Relaxed surfaces of PdNb11 (P4/mmm)

Miller indices refer to the conventional cell with roughly a = 4.7 Å, c = 9.9 Å. A slab's termination, or an adsorbate's site, needn't be the most stable one. Unless it was free, the lattice is the bulk crystal's, which may come from another functional.

A (100) slab with Nb6Pd12 beyond the crystal's formula (Nb17Pd13), relaxed in r2SCAN:
30
Lattice="4.6414 0 0 0 9.8622 0 0 0 24.0628" pbc="T T F"
Pd 0 0 7.614
Pd 2.321 1.639 7.617
Pd 0 3.271 7.62
Pd 2.321 4.931 7.646
Pd 0 6.591 7.62
Pd 2.321 8.223 7.617
Nb 2.321 0 9.692
Nb 0 1.642 9.704
Nb 2.321 3.265 9.719
Nb 0 4.931 9.712
Nb 2.321 6.597 9.719
Nb 0 8.22 9.704
Pd 0 0 12.031
Nb 2.321 1.637 12.031
Nb 0 3.28 12.031
Nb 2.321 4.931 12.031
Nb 0 6.582 12.031
Nb 2.321 8.225 12.031
Nb 2.321 3.265 14.343
Nb 2.321 6.597 14.343
Nb 2.321 0 14.371
Nb 0 1.642 14.359
Nb 0 4.931 14.351
Nb 0 8.22 14.359
Pd 0 0 16.449
Pd 2.321 1.639 16.446
Pd 0 3.271 16.442
Pd 2.321 4.931 16.417
Pd 0 6.591 16.442
Pd 2.321 8.223 16.446
